Relaxed structures from a DFT study of these cases:
- a 2-atom Mo cluster on fluorinated α-Al2O3(0001), with 15.3 bridging F per nm²
- a single Mo adatom on fluorinated α-Al2O3(0001), with 15.3 bridging F per nm²
- a 3-atom Mo cluster on fluorinated α-Al2O3(0001), with 15.3 bridging F per nm²
- a 4-atom Mo cluster on fluorinated α-Al2O3(0001), with 15.3 bridging F per nm²
- a 5-atom Mo cluster on fluorinated α-Al2O3(0001), with 15.3 bridging F per nm²
- a 6-atom Mo cluster on fluorinated α-Al2O3(0001), with 15.3 bridging F per nm²

They can include metastable forms and reference structures, such as a clean host or a free molecule. Learned potentials proposed many of the starting structures, and made any amorphous part.

A slab (Al42F42Mo4O42), relaxed in PBEsol with the first 28 atoms held:
130
Lattice="12.5758 0 0 -6.2879 10.891 0 0 0 24.8" pbc="T T F"
F 10.911 0.64 2
F 1.388 1.123 2
F 3.873 1.349 2
F 6.419 2.195 2
F 9.472 2.679 2
F -0.618 2.905 2
F 1.928 3.751 2
F 4.981 4.235 2
F 7.466 4.461 2
F -2.564 5.307 2
F 0.489 5.791 2
F 2.975 6.017 2
F 5.521 6.863 2
F -4.002 7.347 2
F -1.516 7.573 2
F 1.03 8.419 2
F 4.082 8.903 2
F 6.568 9.129 2
F -3.462 9.975 2
F -0.409 10.458 2
F 2.077 10.684 2
Al 5.39 1.037 2.824
Al 0.899 2.593 2.824
Al 8.984 4.149 2.824
Al 4.492 5.705 2.824
Al 0.001 7.261 2.824
Al -4.49 8.817 2.824
Al 3.594 10.373 2.824
Al 2.695 0.518 3.168
Al 10.78 2.074 3.168
Al 6.29 3.631 3.167
Al 1.797 5.187 3.167
Al -2.694 6.742 3.168
Al 5.391 8.298 3.168
Al 0.899 9.854 3.168
O 4.28 0.077 4.079
O 6.777 0.556 4.079
O 9.605 0.923 4.079
O -0.21 1.633 4.079
O 2.286 2.114 4.081
O 5.115 2.479 4.079
O 7.874 3.188 4.079
O 10.37 3.667 4.079
O 0.624 4.035 4.081
O 3.382 4.744 4.08
O 5.878 5.223 4.08
O 8.707 5.59 4.079
O -1.11 6.301 4.078
O 1.388 6.78 4.079
O 4.215 7.146 4.08
O 6.975 7.856 4.079
O -3.104 8.336 4.078
O -0.276 8.703 4.079
O 2.484 9.412 4.08
O 4.98 9.891 4.08
O -4.767 10.259 4.079
Al 0.001 0 4.905
Al 8.086 1.555 4.906
Al 3.596 3.112 4.9
Al -0.899 4.668 4.904
Al 7.188 6.224 4.905
Al 2.695 7.78 4.904
Al -1.797 9.335 4.905
Al 5.392 1.035 5.438
Al 0.899 2.593 5.441
Al 8.984 4.149 5.44
Al 4.494 5.705 5.438
Al -0.002 7.264 5.437
Al -4.491 8.816 5.439
Al 3.594 10.372 5.441
O 8.36 0.113 6.264
O 11.19 0.483 6.264
O 1.113 0.96 6.265
O 3.868 1.667 6.262
O 6.698 2.038 6.263
O 9.197 2.515 6.264
O -0.623 3.225 6.264
O 2.21 3.599 6.275
O 4.704 4.071 6.268
O 7.462 4.781 6.265
O -2.284 5.15 6.263
O 0.21 5.628 6.258
O 2.971 6.334 6.266
O 5.801 6.706 6.265
O 8.3 7.182 6.263
O -1.522 7.893 6.263
O 1.308 8.263 6.263
O 3.807 8.736 6.268
O 6.563 9.449 6.263
O -3.183 9.818 6.263
O -0.684 10.294 6.264
Al 2.693 0.515 7.192
Al 10.78 2.074 7.193
Al 6.293 3.627 7.189
Al 1.785 5.193 7.176
Al -2.693 6.742 7.192
Al 5.394 8.298 7.189
Al 0.898 9.855 7.194
Al 8.086 1.556 7.511
Al 3.597 3.1 7.501
Al -0.899 4.666 7.509
Al 7.191 6.226 7.511
Al 2.69 7.783 7.51
Al -1.796 9.335 7.508
Al 6.286 10.89 7.51
F 7.051 0.401 8.349
F 9.603 1.239 8.35
F -0.484 1.472 8.35
F 2.561 1.957 8.348
F 5.111 2.793 8.35
F 0.626 4.348 8.339
F 6.15 5.067 8.345
F 8.708 5.906 8.348
F -1.378 6.14 8.347
F 1.658 6.618 8.339
F 4.211 7.445 8.35
F 6.705 7.7 8.346
F -2.828 8.18 8.349
F -0.28 9.019 8.349
F 5.253 9.731 8.348
F -4.771 10.574 8.35
F -2.282 10.808 8.348
F 7.599 3.027 8.351
F -1.929 3.511 8.351
F 3.125 4.587 8.376
F 2.209 9.253 8.352
Mo 4.052 5.432 10.657
Mo 3.058 5.87 12.395
Mo 5.589 6.611 12.477
Mo 5.325 4.617 12.822

A slab (Al42F42Mo4O42), relaxed in rev-vdW-DF2 with the first 28 atoms held:
130
Lattice="12.5758 0 0 -6.2879 10.891 0 0 0 24.8" pbc="T T F"
F 10.911 0.64 2
F 1.388 1.123 2
F 3.873 1.349 2
F 6.419 2.195 2
F 9.472 2.679 2
F -0.618 2.905 2
F 1.928 3.751 2
F 4.981 4.235 2
F 7.466 4.461 2
F -2.564 5.307 2
F 0.489 5.791 2
F 2.975 6.017 2
F 5.521 6.863 2
F -4.002 7.347 2
F -1.516 7.573 2
F 1.03 8.419 2
F 4.082 8.903 2
F 6.568 9.129 2
F -3.462 9.975 2
F -0.409 10.458 2
F 2.077 10.684 2
Al 5.39 1.037 2.824
Al 0.899 2.593 2.824
Al 8.984 4.149 2.824
Al 4.492 5.705 2.824
Al 0.001 7.261 2.824
Al -4.49 8.817 2.824
Al 3.594 10.373 2.824
Al 2.695 0.518 3.177
Al 10.78 2.074 3.177
Al 6.29 3.63 3.176
Al 1.797 5.186 3.176
Al -2.694 6.742 3.176
Al 5.391 8.298 3.176
Al 0.899 9.854 3.176
O 4.279 0.077 4.09
O 6.778 0.555 4.09
O 9.605 0.924 4.09
O -0.211 1.632 4.09
O 2.287 2.113 4.092
O 5.114 2.48 4.089
O 7.873 3.188 4.09
O 10.372 3.667 4.09
O 0.624 4.036 4.092
O 3.381 4.744 4.09
O 5.879 5.223 4.09
O 8.707 5.591 4.089
O -1.11 6.3 4.089
O 1.389 6.779 4.089
O 4.215 7.147 4.09
O 6.975 7.855 4.09
O -3.103 8.335 4.089
O -0.276 8.704 4.09
O 2.483 9.412 4.09
O 4.981 9.89 4.09
O -4.767 10.26 4.09
Al 0.001 0 4.919
Al 8.086 1.556 4.92
Al 3.596 3.112 4.914
Al -0.899 4.668 4.919
Al 7.188 6.223 4.918
Al 2.695 7.78 4.917
Al -1.797 9.335 4.919
Al 5.391 1.035 5.457
Al 0.899 2.593 5.459
Al 8.984 4.149 5.458
Al 4.494 5.705 5.456
Al -0.002 7.264 5.455
Al -4.49 8.816 5.457
Al 3.593 10.373 5.459
O 8.359 0.112 6.286
O 11.189 0.485 6.286
O 1.114 0.96 6.287
O 3.866 1.666 6.284
O 6.697 2.04 6.284
O 9.199 2.515 6.287
O -0.623 3.223 6.286
O 2.209 3.6 6.294
O 4.706 4.071 6.287
O 7.462 4.779 6.285
O -2.284 5.152 6.285
O 0.213 5.628 6.28
O 2.97 6.333 6.286
O 5.8 6.708 6.285
O 8.302 7.182 6.284
O -1.522 7.892 6.285
O 1.307 8.265 6.285
O 3.809 8.737 6.288
O 6.563 9.448 6.284
O -3.184 9.82 6.285
O -0.683 10.294 6.285
Al 2.692 0.515 7.218
Al 10.78 2.074 7.218
Al 6.293 3.627 7.211
Al 1.786 5.192 7.201
Al -2.692 6.741 7.217
Al 5.394 8.298 7.211
Al 0.897 9.856 7.219
Al 8.086 1.556 7.541
Al 3.596 3.1 7.53
Al -0.898 4.666 7.541
Al 7.193 6.226 7.54
Al 2.688 7.785 7.537
Al -1.796 9.335 7.539
Al 6.286 10.889 7.54
F 7.038 0.407 8.379
F 9.604 1.226 8.38
F -0.474 1.478 8.38
F 2.548 1.962 8.378
F 5.112 2.783 8.379
F 7.608 3.037 8.38
F -1.94 3.516 8.381
F 0.629 4.337 8.37
F 3.133 4.594 8.4
F 6.138 5.072 8.37
F 8.711 5.891 8.376
F -1.367 6.148 8.377
F 1.65 6.623 8.37
F 4.211 7.432 8.375
F 6.714 7.707 8.373
F -2.84 8.184 8.379
F -0.278 9.007 8.378
F 2.221 9.262 8.379
F 5.239 9.735 8.376
F -4.771 10.56 8.38
F -2.272 10.815 8.378
Mo 4.131 5.537 10.679
Mo 5.761 6.838 12.354
Mo 3.225 6.013 12.469
Mo 5.582 4.84 12.788

A slab (Al42F42Mo5O42), relaxed in r2SCAN+rVV10 with the first 28 atoms held:
131
Lattice="12.5758 0 0 -6.2879 10.891 0 0 0 24.8" pbc="T T F"
F 10.911 0.64 2
F 1.388 1.123 2
F 3.873 1.349 2
F 6.419 2.195 2
F 9.472 2.679 2
F -0.618 2.905 2
F 1.928 3.751 2
F 4.981 4.235 2
F 7.466 4.461 2
F -2.564 5.307 2
F 0.489 5.791 2
F 2.975 6.017 2
F 5.521 6.863 2
F -4.002 7.347 2
F -1.516 7.573 2
F 1.03 8.419 2
F 4.082 8.903 2
F 6.568 9.129 2
F -3.462 9.975 2
F -0.409 10.458 2
F 2.077 10.684 2
Al 5.39 1.037 2.824
Al 0.899 2.593 2.824
Al 8.984 4.149 2.824
Al 4.492 5.705 2.824
Al 0.001 7.261 2.824
Al -4.49 8.817 2.824
Al 3.594 10.373 2.824
Al 2.696 0.519 3.153
Al 10.78 2.075 3.152
Al 6.289 3.63 3.153
Al 1.797 5.186 3.153
Al -2.693 6.742 3.152
Al 5.39 8.299 3.152
Al 0.899 9.854 3.153
O 4.28 0.076 4.065
O 6.778 0.556 4.065
O 9.604 0.924 4.066
O -0.212 1.632 4.065
O 2.287 2.112 4.065
O 5.114 2.481 4.064
O 7.873 3.188 4.065
O 10.371 3.667 4.064
O 0.622 4.036 4.065
O 3.382 4.744 4.066
O 5.88 5.226 4.068
O 8.707 5.592 4.065
O -1.11 6.3 4.066
O 1.389 6.779 4.065
O 4.217 7.148 4.069
O 6.974 7.855 4.066
O -3.103 8.334 4.066
O -0.276 8.703 4.066
O 2.483 9.411 4.065
O 4.982 9.892 4.065
O -4.768 10.258 4.065
Al 0 0.002 4.879
Al 8.084 1.556 4.882
Al 3.594 3.112 4.881
Al -0.897 4.667 4.882
Al 7.191 6.223 4.877
Al 2.694 7.78 4.881
Al -1.795 9.335 4.883
Al 5.391 1.036 5.425
Al 0.898 2.595 5.425
Al 8.984 4.145 5.424
Al 4.493 5.705 5.429
Al 0.001 7.26 5.427
Al -4.489 8.816 5.422
Al 3.591 10.376 5.423
O 8.36 0.112 6.241
O 11.188 0.482 6.241
O 1.112 0.96 6.237
O 3.869 1.67 6.235
O 6.697 2.037 6.24
O 9.197 2.515 6.24
O -0.622 3.225 6.241
O 2.206 3.594 6.24
O 4.706 4.072 6.241
O 7.459 4.776 6.235
O -2.284 5.149 6.235
O 0.216 5.628 6.241
O 2.973 6.336 6.243
O 8.294 7.184 6.243
O -1.521 7.892 6.243
O 1.309 8.261 6.242
O 3.804 8.742 6.236
O 6.564 9.442 6.24
O -3.181 9.817 6.235
O -0.683 10.295 6.241
O 5.803 6.711 6.257
Al 2.7 0.519 7.149
Al 5.378 8.306 7.143
Al 10.78 2.077 7.165
Al 6.285 3.623 7.164
Al 1.797 5.186 7.165
Al -2.69 6.737 7.154
Al 0.899 9.852 7.165
Al -0.003 0.007 7.476
Al 8.086 1.554 7.478
Al 3.591 3.11 7.477
Al -0.897 4.669 7.479
Al 7.192 6.201 7.471
Al 2.696 7.777 7.479
Al -1.794 9.338 7.483
F 7.057 0.398 8.309
F 9.601 1.242 8.308
F -0.483 1.473 8.307
F 2.559 1.95 8.303
F 5.105 2.793 8.308
F 7.597 3.023 8.308
F -1.929 3.515 8.307
F 0.618 4.354 8.309
F 3.107 4.577 8.31
F 6.154 5.064 8.306
F 8.712 5.89 8.286
F -1.382 6.144 8.301
F 1.671 6.622 8.312
F 4.223 7.467 8.3
F 6.728 7.693 8.345
F -2.851 8.185 8.298
F -0.28 9.018 8.309
F 2.212 9.247 8.309
F 5.267 9.726 8.302
F -4.765 10.553 8.28
F -2.281 10.811 8.299
Mo 7.729 8.383 10.491
Mo -4.016 10.486 11.824
Mo 8.203 6.934 12.153
Mo 6.875 9.165 12.489
Mo -2.934 8.632 12.551

A slab (Al42F42Mo5O42), relaxed in r2SCAN+rVV10 with the first 28 atoms held:
131
Lattice="12.5758 0 0 -6.2879 10.891 0 0 0 24.8" pbc="T T F"
F 10.911 0.64 2
F 1.388 1.123 2
F 3.873 1.349 2
F 6.419 2.195 2
F 9.472 2.679 2
F -0.618 2.905 2
F 1.928 3.751 2
F 4.981 4.235 2
F 7.466 4.461 2
F -2.564 5.307 2
F 0.489 5.791 2
F 2.975 6.017 2
F 5.521 6.863 2
F -4.002 7.347 2
F -1.516 7.573 2
F 1.03 8.419 2
F 4.082 8.903 2
F 6.568 9.129 2
F -3.462 9.975 2
F -0.409 10.458 2
F 2.077 10.684 2
Al 5.39 1.037 2.824
Al 0.899 2.593 2.824
Al 8.984 4.149 2.824
Al 4.492 5.705 2.824
Al 0.001 7.261 2.824
Al -4.49 8.817 2.824
Al 3.594 10.373 2.824
Al 5.391 8.299 3.15
Al 2.696 0.519 3.151
Al 10.78 2.075 3.151
Al 6.288 3.63 3.151
Al 1.797 5.186 3.151
Al -2.693 6.742 3.151
Al 0.898 9.854 3.15
O 4.28 0.075 4.065
O 6.778 0.556 4.065
O 9.604 0.924 4.066
O -0.213 1.632 4.065
O 2.286 2.112 4.065
O 5.113 2.48 4.064
O 7.873 3.188 4.065
O 10.371 3.668 4.065
O 0.622 4.035 4.065
O 3.382 4.745 4.066
O 5.879 5.225 4.067
O 8.708 5.592 4.067
O -1.109 6.299 4.065
O 1.389 6.779 4.065
O 4.216 7.148 4.068
O 6.974 7.855 4.067
O -3.103 8.334 4.067
O -0.275 8.702 4.066
O 2.482 9.413 4.064
O 4.982 9.892 4.066
O -4.767 10.258 4.065
Al 0.002 0.003 4.88
Al 8.082 1.557 4.883
Al 3.594 3.11 4.881
Al -0.897 4.668 4.882
Al 7.189 6.222 4.881
Al 2.693 7.78 4.878
Al -1.793 9.334 4.886
Al 5.39 1.035 5.425
Al 0.899 2.595 5.425
Al 8.987 4.148 5.426
Al 4.491 5.701 5.425
Al 0 7.26 5.427
Al -4.486 8.815 5.424
Al 3.589 10.38 5.421
O 8.36 0.113 6.24
O 11.188 0.478 6.246
O 1.11 0.96 6.238
O 3.87 1.67 6.238
O 6.697 2.035 6.24
O 9.197 2.516 6.241
O -0.621 3.223 6.242
O 2.206 3.594 6.241
O 4.705 4.07 6.238
O 7.462 4.778 6.238
O -2.282 5.15 6.239
O 0.216 5.628 6.242
O 2.975 6.338 6.245
O 5.801 6.707 6.247
O -1.517 7.892 6.241
O 1.308 8.26 6.242
O 3.8 8.743 6.233
O 6.565 9.445 6.239
O -3.182 9.817 6.239
O -0.685 10.295 6.242
O 8.292 7.184 6.25
Al 5.373 8.304 7.109
Al 2.7 0.52 7.157
Al 10.779 2.075 7.167
Al 6.285 3.623 7.161
Al 1.798 5.184 7.166
Al -2.688 6.742 7.167
Al 0.897 9.854 7.165
Al 0.001 0.003 7.482
Al 8.085 1.556 7.481
Al 3.593 3.111 7.479
Al -0.896 4.666 7.48
Al 7.198 6.201 7.483
Al 2.69 7.778 7.481
Al -1.798 9.335 7.489
F 7.053 0.401 8.309
F 9.601 1.24 8.311
F -0.484 1.469 8.313
F 2.561 1.957 8.307
F 5.108 2.789 8.307
F 7.597 3.026 8.308
F -1.928 3.512 8.311
F 0.619 4.35 8.311
F 3.11 4.581 8.311
F 6.143 5.065 8.299
F 8.714 5.89 8.3
F -1.374 6.138 8.309
F 1.667 6.623 8.314
F 4.222 7.476 8.307
F 6.694 7.699 8.326
F -2.828 8.174 8.304
F -0.278 9.017 8.31
F 2.216 9.25 8.308
F 5.264 9.716 8.307
F -4.766 10.577 8.3
F -2.277 10.813 8.305
Mo 6.575 8.054 10.672
Mo -4.779 9.677 11.654
Mo 6.663 6.323 12.143
Mo -3.788 7.77 12.395
Mo 6.834 8.13 13.506

A slab (Al42F42Mo5O42), relaxed in r2SCAN+rVV10 with the first 28 atoms held:
131
Lattice="12.5758 0 0 -6.2879 10.891 0 0 0 24.8" pbc="T T F"
F 10.911 0.64 2
F 1.388 1.123 2
F 3.873 1.349 2
F 6.419 2.195 2
F 9.472 2.679 2
F -0.618 2.905 2
F 1.928 3.751 2
F 4.981 4.235 2
F 7.466 4.461 2
F -2.564 5.307 2
F 0.489 5.791 2
F 2.975 6.017 2
F 5.521 6.863 2
F -4.002 7.347 2
F -1.516 7.573 2
F 1.03 8.419 2
F 4.082 8.903 2
F 6.568 9.129 2
F -3.462 9.975 2
F -0.409 10.458 2
F 2.077 10.684 2
Al 5.39 1.037 2.824
Al 0.899 2.593 2.824
Al 8.984 4.149 2.824
Al 4.492 5.705 2.824
Al 0.001 7.261 2.824
Al -4.49 8.817 2.824
Al 3.594 10.373 2.824
Al 10.777 2.077 3.149
Al 5.391 8.293 3.146
Al 0.897 9.852 3.148
Al 2.705 0.543 3.162
Al 6.266 3.626 3.161
Al 1.814 5.169 3.163
Al -2.695 6.742 3.152
O 4.29 0.04 4.032
O 0.586 4.04 4.037
O 5.903 5.255 4.03
O 6.789 0.543 4.068
O 9.602 0.923 4.072
O -0.226 1.629 4.077
O 2.27 2.111 4.086
O 5.12 2.471 4.065
O 7.873 3.193 4.071
O 10.363 3.664 4.069
O 3.387 4.752 4.076
O 8.714 5.596 4.072
O -1.113 6.303 4.081
O 1.382 6.773 4.08
O 4.221 7.163 4.061
O 6.978 7.867 4.073
O -3.104 8.332 4.074
O -0.27 8.695 4.071
O 2.481 9.409 4.072
O 4.98 9.888 4.071
O -4.768 10.261 4.079
Al 8.077 1.562 4.875
Al -0.905 4.661 4.86
Al 7.186 6.225 4.873
Al 2.701 7.77 4.87
Al -1.787 9.332 4.863
Al 6.284 10.89 4.858
Al 3.604 3.127 5.109
Al 5.4 1.042 5.386
Al 0.904 2.604 5.403
Al 8.961 4.157 5.425
Al 4.512 5.696 5.397
Al 0.001 7.248 5.436
Al -4.494 8.816 5.423
Al 3.578 10.369 5.424
O 3.92 1.617 6.148
O 11.179 0.484 6.244
O 6.692 2.03 6.245
O 9.187 2.526 6.246
O 2.122 3.609 6.187
O 4.762 4.131 6.173
O 7.456 4.79 6.249
O -2.293 5.153 6.249
O 2.992 6.351 6.23
O 5.801 6.727 6.237
O -0.693 10.291 6.249
O 8.359 0.113 6.259
O 1.113 0.957 6.292
O -0.635 3.22 6.255
O 0.223 5.611 6.284
O 8.297 7.193 6.254
O -1.526 7.889 6.257
O 1.294 8.257 6.26
O 3.797 8.747 6.255
O 6.571 9.452 6.273
O -3.205 9.827 6.259
Al 2.787 0.635 6.994
Al 10.752 2.083 7.137
Al 6.17 3.624 7.116
Al 1.9 5.117 7.063
Al -2.709 6.746 7.163
Al 5.375 8.284 7.16
Al 0.888 9.856 7.164
Al -0.907 4.675 7.445
Al 6.257 10.88 7.445
Al 8.053 1.58 7.47
Al 7.167 6.205 7.465
Al 2.673 7.759 7.468
Al -1.819 9.35 7.462
F 7.057 0.403 8.328
F 9.578 1.274 8.317
F -0.51 1.462 8.313
F 2.575 1.976 8.338
F 7.54 3.035 8.303
F -1.912 3.52 8.333
F 3.143 4.598 8.338
F 6.122 5.068 8.319
F 8.684 5.922 8.325
F -1.395 6.121 8.332
F 1.68 6.547 8.29
F 4.188 7.465 8.324
F 6.682 7.677 8.325
F -2.828 8.191 8.329
F -0.321 9.059 8.34
F 2.176 9.212 8.336
F 5.24 9.736 8.318
F -2.376 10.818 8.325
F 5.092 2.776 8.416
F 0.559 4.307 8.458
F -4.9 10.646 8.532
Al 3.637 3.197 9.27
Mo 1.668 1.06 10.302
Mo 0.817 3.374 10.57
Mo 2.793 3.215 11.74
Mo 0.545 1.536 12.174
Mo 2.873 0.998 12.416

A slab (Al42F42Mo5O42), relaxed in r2SCAN+rVV10 with the first 28 atoms held:
131
Lattice="12.5758 0 0 -6.2879 10.891 0 0 0 24.8" pbc="T T F"
F 10.911 0.64 2
F 1.388 1.123 2
F 3.873 1.349 2
F 6.419 2.195 2
F 9.472 2.679 2
F -0.618 2.905 2
F 1.928 3.751 2
F 4.981 4.235 2
F 7.466 4.461 2
F -2.564 5.307 2
F 0.489 5.791 2
F 2.975 6.017 2
F 5.521 6.863 2
F -4.002 7.347 2
F -1.516 7.573 2
F 1.03 8.419 2
F 4.082 8.903 2
F 6.568 9.129 2
F -3.462 9.975 2
F -0.409 10.458 2
F 2.077 10.684 2
Al 5.39 1.037 2.824
Al 0.899 2.593 2.824
Al 8.984 4.149 2.824
Al 4.492 5.705 2.824
Al 0.001 7.261 2.824
Al -4.49 8.817 2.824
Al 3.594 10.373 2.824
Al 2.696 0.519 3.153
Al 10.78 2.075 3.153
Al 6.289 3.63 3.153
Al 1.797 5.186 3.153
Al -2.693 6.742 3.152
Al 5.39 8.299 3.152
Al 0.899 9.854 3.153
O 4.28 0.075 4.066
O 6.778 0.556 4.066
O 9.604 0.924 4.066
O -0.212 1.631 4.065
O 2.286 2.112 4.066
O 5.113 2.48 4.066
O 7.873 3.188 4.065
O 10.371 3.667 4.065
O 0.622 4.035 4.066
O 3.382 4.744 4.066
O 5.88 5.226 4.069
O 8.707 5.592 4.065
O -1.109 6.3 4.066
O 1.389 6.78 4.066
O 4.218 7.148 4.069
O 6.974 7.854 4.066
O -3.103 8.334 4.066
O -0.276 8.703 4.067
O 2.483 9.412 4.065
O 4.982 9.892 4.065
O -4.768 10.258 4.066
Al 0 0.001 4.881
Al 8.084 1.556 4.883
Al 3.594 3.112 4.882
Al -0.897 4.667 4.883
Al 7.191 6.224 4.878
Al 2.694 7.78 4.882
Al -1.795 9.335 4.884
Al 5.39 1.036 5.425
Al 0.898 2.594 5.426
Al 8.985 4.146 5.424
Al 4.493 5.704 5.429
Al 0.002 7.26 5.427
Al -4.489 8.816 5.422
Al 3.591 10.377 5.423
O 8.361 0.112 6.242
O 11.188 0.482 6.242
O 1.112 0.959 6.24
O 3.87 1.669 6.239
O 6.697 2.035 6.242
O 9.196 2.516 6.242
O -0.621 3.225 6.242
O 2.205 3.593 6.242
O 4.705 4.072 6.242
O 7.46 4.776 6.237
O -2.283 5.148 6.236
O 0.216 5.628 6.242
O 2.974 6.336 6.244
O 8.295 7.185 6.244
O -1.52 7.892 6.245
O 1.308 8.26 6.243
O 3.802 8.743 6.235
O 6.565 9.444 6.24
O -3.182 9.815 6.239
O -0.684 10.295 6.242
O 5.804 6.71 6.257
Al 5.376 8.307 7.14
Al 2.7 0.518 7.155
Al 10.779 2.077 7.166
Al 6.284 3.623 7.165
Al 1.798 5.184 7.166
Al -2.689 6.736 7.155
Al 0.9 9.852 7.167
Al -0.003 0.007 7.48
Al 8.085 1.554 7.479
Al 3.59 3.109 7.48
Al -0.897 4.669 7.481
Al 7.192 6.2 7.473
Al 2.696 7.776 7.482
Al -1.794 9.336 7.483
F 7.057 0.398 8.311
F 9.601 1.242 8.311
F -0.484 1.474 8.309
F 2.559 1.95 8.306
F 5.106 2.791 8.31
F 7.597 3.023 8.31
F -1.929 3.515 8.309
F 0.618 4.354 8.312
F 3.106 4.577 8.312
F 6.152 5.064 8.306
F 8.713 5.892 8.289
F -1.381 6.144 8.303
F 1.671 6.622 8.315
F 4.225 7.467 8.299
F 6.734 7.704 8.334
F -2.848 8.184 8.305
F -0.28 9.018 8.312
F 2.214 9.247 8.311
F 5.261 9.727 8.299
F -4.767 10.552 8.289
F -2.282 10.807 8.307
Mo 7.627 8.325 10.5
Mo -4.206 10.31 12.049
Mo 7.819 6.77 12.128
Mo 6.547 9.029 12.401
Mo -3.317 8.38 12.81

A slab (Al42F42Mo5O42), relaxed in r2SCAN+rVV10 with the first 28 atoms held:
131
Lattice="12.5758 0 0 -6.2879 10.891 0 0 0 24.8" pbc="T T F"
F 10.911 0.64 2
F 1.388 1.123 2
F 3.873 1.349 2
F 6.419 2.195 2
F 9.472 2.679 2
F -0.618 2.905 2
F 1.928 3.751 2
F 4.981 4.235 2
F 7.466 4.461 2
F -2.564 5.307 2
F 0.489 5.791 2
F 2.975 6.017 2
F 5.521 6.863 2
F -4.002 7.347 2
F -1.516 7.573 2
F 1.03 8.419 2
F 4.082 8.903 2
F 6.568 9.129 2
F -3.462 9.975 2
F -0.409 10.458 2
F 2.077 10.684 2
Al 5.39 1.037 2.824
Al 0.899 2.593 2.824
Al 8.984 4.149 2.824
Al 4.492 5.705 2.824
Al 0.001 7.261 2.824
Al -4.49 8.817 2.824
Al 3.594 10.373 2.824
Al 2.696 0.519 3.152
Al 10.78 2.075 3.152
Al 6.288 3.631 3.153
Al 1.797 5.186 3.153
Al -2.693 6.742 3.151
Al 5.39 8.297 3.151
Al 0.899 9.854 3.151
O 4.28 0.075 4.065
O 6.778 0.557 4.066
O 9.603 0.925 4.065
O -0.21 1.63 4.067
O 2.286 2.11 4.069
O 5.112 2.48 4.065
O 7.872 3.189 4.066
O 10.371 3.668 4.064
O 0.623 4.034 4.066
O 3.382 4.744 4.066
O 5.88 5.226 4.069
O 8.707 5.592 4.066
O -1.109 6.299 4.065
O 1.389 6.78 4.065
O 4.217 7.147 4.068
O 6.974 7.855 4.066
O -3.103 8.336 4.065
O -0.276 8.703 4.064
O 2.482 9.412 4.064
O 4.98 9.891 4.063
O -4.768 10.26 4.064
Al 8.083 1.558 4.883
Al 3.594 3.113 4.885
Al -0.897 4.667 4.881
Al 7.19 6.223 4.884
Al 2.695 7.78 4.882
Al -1.794 9.334 4.88
Al 6.286 10.888 4.876
Al 5.392 1.038 5.426
Al 0.899 2.591 5.429
Al 8.982 4.15 5.426
Al 4.493 5.704 5.429
Al 0.003 7.26 5.426
Al -4.49 8.817 5.42
Al 3.588 10.378 5.421
O 8.359 0.115 6.241
O 11.186 0.487 6.236
O 3.871 1.668 6.24
O 6.696 2.04 6.242
O 9.194 2.519 6.241
O -0.621 3.225 6.241
O 2.205 3.591 6.244
O 4.704 4.073 6.245
O 7.461 4.783 6.242
O -2.283 5.151 6.236
O 0.216 5.628 6.241
O 2.973 6.335 6.243
O 8.295 7.187 6.242
O -1.518 7.892 6.236
O 1.308 8.262 6.242
O 3.8 8.742 6.23
O 6.562 9.449 6.233
O -3.185 9.818 6.238
O -0.683 10.296 6.242
O 1.116 0.954 6.254
O 5.803 6.712 6.253
Al 5.375 8.305 7.133
Al 2.705 0.515 7.156
Al 10.775 2.082 7.164
Al 6.285 3.633 7.168
Al 1.798 5.184 7.167
Al -2.691 6.739 7.153
Al 0.902 9.854 7.166
Al 12.562 0.013 7.47
Al 8.082 1.558 7.48
Al 3.589 3.105 7.484
Al -0.896 4.67 7.479
Al 7.192 6.222 7.486
Al 2.696 7.776 7.482
Al -1.789 9.336 7.477
F 7.055 0.4 8.31
F 9.599 1.244 8.309
F -0.486 1.477 8.306
F 2.554 1.938 8.305
F 5.106 2.798 8.313
F 7.596 3.028 8.31
F -1.931 3.518 8.308
F 0.616 4.353 8.311
F 3.104 4.574 8.314
F 6.156 5.077 8.313
F 8.709 5.904 8.3
F -1.381 6.143 8.305
F 1.669 6.622 8.314
F 4.224 7.465 8.294
F 6.732 7.736 8.316
F -2.838 8.182 8.286
F -0.279 9.018 8.311
F 2.216 9.249 8.308
F 5.238 9.737 8.28
F -4.787 10.511 8.314
F -2.289 10.802 8.305
Mo -5.115 8.987 10.432
Mo -3.452 8.211 11.763
Mo 5.903 9.736 11.903
Mo 6.888 8.044 13.041
Mo -4.34 9.884 13.01
